Relaxed structures: amorphous Co44Ni33B23

A learned potential made each cell by melting and quenching, and DFT then relaxed it at 0 K.

A cell of the glass, with its volume free (B23Co43Ni32), relaxed in r2SCAN:
98
Lattice="9.7872 0 0 0 9.7872 0 0 0 9.7872" pbc="T T T"
Co 3.982 1.691 0.333
Co 5.737 5.039 0.433
Co 8.41 9.77 0.513
B 3.844 5.829 0.554
Ni 7.737 7.27 0.622
Co 9.656 4.092 0.657
B 7.841 5.251 0.705
B 5.461 3.032 0.823
Co 1.034 0.095 0.948
Ni 1.757 5.647 0.872
Co 5.153 7.548 1.034
B 1.768 3.523 1.102
Co 5.721 0.183 1.438
Co 7.369 3.38 1.391
B 9.296 8.234 1.616
Ni 3.309 9.372 1.558
Co 0.032 2.075 1.736
Ni 3.809 4.055 1.685
Co 9.454 6.13 2.044
B 5.08 5.751 2.078
Ni 1.504 7.79 2.055
Co 2.502 1.998 2.238
B 9.215 0.119 2.437
Ni 7.533 1.298 2.458
Co 7.374 8.488 2.538
Co 7.095 5.566 2.553
Ni 5.297 2.394 2.697
Co 3.29 6.304 2.66
B 4.776 8.81 2.775
Co 1.431 4.354 2.894
B 6.82 3.454 3.343
Co 1.518 0.164 3.42
Ni 8.792 3.742 3.362
B 3.582 3.297 3.523
Ni 5.47 7.169 3.582
Co 3.883 0.713 3.674
Ni 9.503 8.325 3.67
Ni 5.132 4.68 3.822
Ni 9.336 1.471 3.994
Co 3.183 8.237 4.012
Ni 1.386 6.586 4.149
Ni 6.062 9.686 4.057
Co 8.828 5.897 4.341
B 8.084 9.712 4.398
B 6.822 5.984 4.534
Co 7.016 1.928 4.727
B 3.983 6.441 4.653
Ni 2.912 4.793 4.759
Co 0.866 3.43 4.971
B 1.172 1.467 5.092
Ni 2.972 2.383 5.124
Co 7.364 7.837 5.068
B 1.401 8.421 5.071
Co 7.077 4.2 5.267
Ni 4.979 1.299 5.731
B 9.042 4.247 5.663
Ni 9.781 0.025 5.841
Ni 2.624 0.118 5.783
Co 4.914 8.562 5.798
Ni 9.571 7.55 5.855
Co 5.566 6.18 6.091
Ni 4.793 3.727 6.216
Ni 0.774 5.501 6.184
Co 8.857 2.192 6.296
Ni 3.038 6.88 6.292
Co 7.134 0.037 6.44
Co 8.087 5.908 6.729
Co 2.508 4.12 6.954
B 6.5 7.841 7.039
Co 1.279 1.857 7.106
B 8.065 3.868 7.058
Co 6.697 2.274 7.239
B 3.374 8.787 7.173
B 6.319 4.592 7.273
Ni 1.448 8.368 7.346
Co 3.468 2.118 7.634
B 0.162 6.882 7.624
Ni 4.973 0.374 7.866
Co 8.367 8.177 7.911
Co 0.245 3.849 7.96
Co 4.268 5.476 8.123
Ni 4.654 7.773 8.143
B 7.89 0.537 8.266
Co 1.823 5.948 8.318
Ni 0.14 0.238 8.384
Ni 6.607 6.397 8.482
Co 5.136 3.337 8.616
Ni 2.692 0.044 8.803
Co 7.495 4.056 8.882
Ni 9.088 5.864 9.006
Co 6.504 8.906 9.11
Co 8.829 2.162 9.198
Ni 2.861 3.945 9.283
Co 1.466 2.055 9.498
Co 6.559 1.62 9.56
Ni 0.444 7.835 9.593
B 4.491 9.291 9.685
Co 2.893 7.554 9.777

A cell of the glass, with its volume free (B23Co45Ni34), relaxed in r2SCAN:
102
Lattice="9.9542 0 0 0 9.9542 0 0 0 9.9542" pbc="T T T"
Co 3.427 4.533 0.139
Ni 2.912 6.935 0.061
Ni 0.034 2.444 0.171
B 6.933 8.722 0.211
Co 8.729 0.252 0.269
B 4.886 6.43 0.383
Ni 8.616 7.715 0.498
Co 3.003 2.044 0.791
Ni 6.083 4.744 0.816
Ni 1.097 0.22 0.891
B 1.62 3.568 1.009
B 2.276 8.567 1.018
Co 4.827 0.454 1.141
B 9.819 6.084 1.151
B 7.85 3.748 1.267
Ni 6.298 2.383 1.558
B 4.567 3.508 1.554
Co 1.749 5.532 1.56
B 2.931 0.172 1.652
Co 6.313 7.288 1.671
Ni 0.645 7.808 1.719
Ni 4.095 8.11 1.726
Co 7.076 9.824 1.844
Co 8.592 1.93 1.932
Ni 9.794 4.109 1.943
Co 4.177 5.673 2.104
Co 8.018 5.735 2.111
Ni 1.132 2.01 2.43
Co 2.913 3.64 2.702
Ni 9.516 9.927 2.694
B 5.357 1.29 2.938
Co 8.391 7.818 3.131
Ni 2.307 8.878 3.071
Co 3.388 1.253 3.329
Ni 7.609 3.637 3.331
B 2.411 5.556 3.422
Ni 5.21 9.333 3.395
Ni 0.426 6.175 3.511
Co 5.125 3.174 3.586
B 0.395 8.378 3.648
Ni 5.938 5.419 3.692
Ni 7.103 1.243 3.814
B 7.145 9.201 3.765
B 9.327 4.363 3.854
Ni 3.886 7.111 3.986
B 3.958 4.889 4.096
Ni 9.481 2.025 4.208
B 1.774 2.136 4.345
Ni 1.163 3.992 4.357
Co 6.319 7.495 4.547
Ni 8.208 5.778 4.597
Co 1.176 0.196 4.718
B 9.537 7.49 4.926
Ni 8.76 9.525 4.943
Ni 3.677 9.405 5.111
Ni 1.6 7.806 5.194
Co 5.05 1.445 5.289
Co 3.355 3.219 5.29
Ni 2.512 5.646 5.412
B 2.812 1.202 5.482
Ni 6.536 3.782 5.664
Co 9.045 3.716 5.781
B 6.661 5.843 5.768
Co 6.393 9.423 5.752
Ni 7.738 1.646 5.995
Co 4.756 5.39 5.958
Co 0.116 5.974 6.206
Co 8.08 7.485 6.265
Co 0.86 1.874 6.393
Co 3.794 7.511 6.386
Ni 1.465 4.155 6.862
Co 0.034 8.797 6.876
Co 2.263 9.414 7.008
Co 5.969 7.266 7.145
B 7.63 3.197 7.346
Co 7.968 5.297 7.26
B 6.839 0.466 7.394
Ni 3.323 1.656 7.381
Co 5.785 2.145 7.45
Co 4.783 9.633 7.472
Co 3.725 4.021 7.588
Co 1.909 6.68 7.587
Co 8.668 1.134 8.059
Ni 9.528 3.484 8.07
Co 6.011 4.499 8.155
Co 7.56 8.775 8.219
Co 4.316 6.147 8.337
Ni 9.372 6.91 8.323
B 3.302 8.081 8.297
Co 0.951 0.824 8.529
Co 1.965 2.991 8.845
B 9.433 9.07 8.76
B 4.498 1.034 9.004
Ni 1.189 8.324 9.182
Co 1.022 5.146 9.255
Co 6.777 6.599 9.255
Co 6.434 0.664 9.387
Ni 7.521 2.863 9.407
Co 5.124 8.331 9.426
Ni 3.077 9.753 9.429
Co 4.959 2.821 9.547
Co 8.573 5.094 9.801

A cell of the glass, with its volume free (B23Co43Ni32), relaxed in r2SCAN:
98
Lattice="9.8001 0 0 0 9.8001 0 0 0 9.8001" pbc="T T T"
Co 6.934 0.115 0.097
Co 3.229 1.444 0.058
B 7.003 2.175 0.109
Ni 5.789 5.155 0.32
Co 0.139 9.044 0.44
Ni 8.962 1.601 0.501
B 3.88 7.962 0.476
Ni 7.797 7.733 0.66
Co 9.777 6.033 0.84
Ni 7.792 3.79 1.07
Co 0.404 3.706 1.21
Co 1.916 7.462 1.169
Ni 5.52 2.938 1.284
B 7.499 5.799 1.336
B 2.295 2.935 1.393
B 5.103 0.834 1.522
B 4.337 4.841 1.531
Ni 1.378 1.171 1.596
Ni 2.279 5.068 1.785
Co 5.817 8.655 1.849
B 7.914 9.292 1.812
Ni 3.451 9.318 1.883
Ni 6.997 1.278 2.206
Co 4.186 6.812 2.183
Ni 3.7 1.928 2.396
Co 9.331 7.782 2.461
B 7.156 3.211 2.849
Co 6.094 4.972 2.814
Ni 8.834 5.089 2.779
Ni 9.281 0.393 2.898
Ni 7.28 6.979 2.95
Co 9.167 2.678 2.96
Co 1.41 8.95 2.99
Ni 3.849 4.264 3.343
Co 1.751 2.874 3.421
Co 1.116 6.518 3.488
Ni 5.037 0.252 3.745
B 3.547 8.38 3.752
Co 7.333 9.202 3.846
Ni 5.587 2.671 3.965
B 2.022 4.864 3.997
Co 2.706 0.546 4.243
Co 5.399 7.575 4.19
B 3.621 2.439 4.323
Ni 7.707 1.714 4.526
Co 7.566 4.09 4.624
Ni 3.325 6.42 4.639
B 6.757 6.037 4.682
Co 0.257 3.956 4.783
Co 8.852 6.207 4.802
Co 9.455 8.479 4.822
Ni 0.365 1.269 5.036
Co 5.219 4.836 5.212
Co 1.885 8.268 5.186
B 6.117 9.513 5.4
B 2.285 2.035 5.494
Co 2.883 3.937 5.569
Co 7.279 7.772 5.796
Ni 4.14 8.881 5.814
Co 4.459 1.452 5.944
Co 1.237 5.904 5.919
Ni 8.157 0.183 6.16
Co 6.202 2.887 6.368
B 9.202 4.878 6.379
Ni 8.557 2.966 6.531
B 3.626 5.588 6.464
Co 7.183 5.289 6.628
Co 2.191 0.424 6.731
Co 5.197 6.855 6.775
Co 1.036 2.849 6.87
Ni 9.065 6.694 7.206
Ni 2.851 7.265 7.165
Co 0.647 8.543 7.162
Ni 5.945 9.422 7.384
Co 4.78 4.357 7.636
Co 3.208 2.459 7.657
B 7.039 7.145 7.696
B 3.963 0.428 7.811
Co 2.307 4.753 7.811
B 4.262 8.382 7.966
Ni 7.634 1.386 8.101
Ni 0.234 0.766 8.221
Ni 8.166 8.758 8.241
B 6.046 5.744 8.264
Ni 9.679 4.539 8.391
B 9.164 2.615 8.49
Ni 7.139 3.66 8.517
Co 5.311 2.014 8.591
Co 1.242 6.782 8.716
Ni 2.434 9.017 8.939
Ni 7.841 5.86 9.11
B 9.264 7.38 9.124
Co 1.364 2.726 9.22
Co 5.692 7.496 9.257
Co 3.558 6.129 9.499
Co 4.728 9.593 9.582
B 1.553 4.987 9.691
Co 3.57 3.768 9.755

A cell of the glass, with its volume free (B23Co45Ni34), relaxed in r2SCAN:
102
Lattice="9.935 0 0 0 9.935 0 0 0 9.935" pbc="T T T"
B 1.413 6.706 0.327
Co 4.684 4.808 0.415
Ni 4.465 8.46 0.389
Ni 5.363 0.778 0.474
Co 1.866 2.315 0.468
B 6.718 3.617 0.59
Co 8.762 4.275 0.698
Co 8.907 9.458 0.851
Co 5.578 6.679 1.287
B 0.312 7.853 1.292
Co 1.34 0.037 1.472
B 7.232 0.649 1.467
Co 9.545 1.916 1.63
Ni 5.015 2.862 1.601
B 0.663 3.715 1.566
Co 8.003 6.491 1.638
Co 2.65 4.395 1.717
Ni 3.129 6.887 1.74
Co 6.819 8.651 1.715
B 3.018 8.98 1.873
Co 0.558 5.827 2.036
Ni 3.448 1.093 2.124
Ni 6.672 4.719 2.27
Co 7.314 2.475 2.385
Ni 4.719 8.587 2.747
Co 8.934 4.08 2.95
Ni 1.436 8.007 2.949
Co 8.972 8.072 2.903
Ni 5.724 0.778 3.023
B 3.595 3.039 2.987
Co 4.523 5.166 3.013
Co 1.6 2.516 3.084
Ni 8.102 0.309 3.282
Co 0.45 0.368 3.394
Ni 6.376 6.995 3.541
B 6.544 9.007 3.775
Ni 2.412 6.042 3.88
Ni 5.399 3.02 4.035
Co 8.573 6.051 4.039
Ni 2.89 9.487 3.973
Ni 9.396 2.301 4.326
B 0.573 6.746 4.332
Co 3.654 1.58 4.63
Ni 0.638 4.639 4.553
Co 4.157 7.355 4.574
Ni 3.035 3.954 4.703
Ni 6.488 4.929 4.748
Ni 0.057 8.643 4.906
Co 6.955 1.413 5.026
B 4.518 5.423 5.022
B 1.337 2.909 5.199
Ni 7.6 8.164 5.259
Ni 5.239 9.404 5.271
Co 1.349 0.876 5.39
Ni 8.532 4.09 5.714
Co 2.208 7.912 5.695
B 6.579 3.232 5.849
B 1.563 6.029 5.786
Co 8.923 0.586 5.875
B 7.689 6.09 5.953
Ni 5.749 6.737 6.215
Ni 9.591 6.665 6.225
Co 3.236 0.119 6.537
Co 4.719 3.991 6.457
Co 5.219 1.654 6.598
Co 2.778 2.471 6.646
B 4.239 8.076 6.566
Co 0.1 2.433 6.772
Co 3.438 6.049 6.774
B 8.76 8.702 6.803
Ni 1.391 4.445 6.902
Co 6.957 9.798 6.977
Ni 0.797 9.065 7.079
Ni 6.852 4.746 7.25
Co 7.649 2.303 7.367
Co 7.71 7.252 7.79
Co 1.288 6.573 8.022
Co 9.153 4.902 8.056
B 9.576 7.803 8.073
Co 4.915 9.544 8.081
Ni 1.516 1.01 8.218
B 5.034 5.21 8.156
Co 2.948 8.261 8.16
Ni 8.997 0.326 8.346
B 1.65 2.988 8.384
B 6.068 1.235 8.497
Co 3.3 4.131 8.494
Ni 5.388 7.161 8.568
Ni 3.837 1.808 8.666
Co 5.691 3.237 8.81
B 7.752 3.665 8.919
Co 9.701 2.671 9.086
Co 6.95 9.273 9.294
Co 3.213 6.296 9.415
Ni 6.894 5.435 9.524
Ni 0.883 8.623 9.455
Co 1.131 4.703 9.639
Co 9.322 6.662 9.699
Co 2.956 0.062 9.809
Ni 7.531 1.818 9.847
B 7.132 7.38 9.847
B 0.338 0.809 9.867
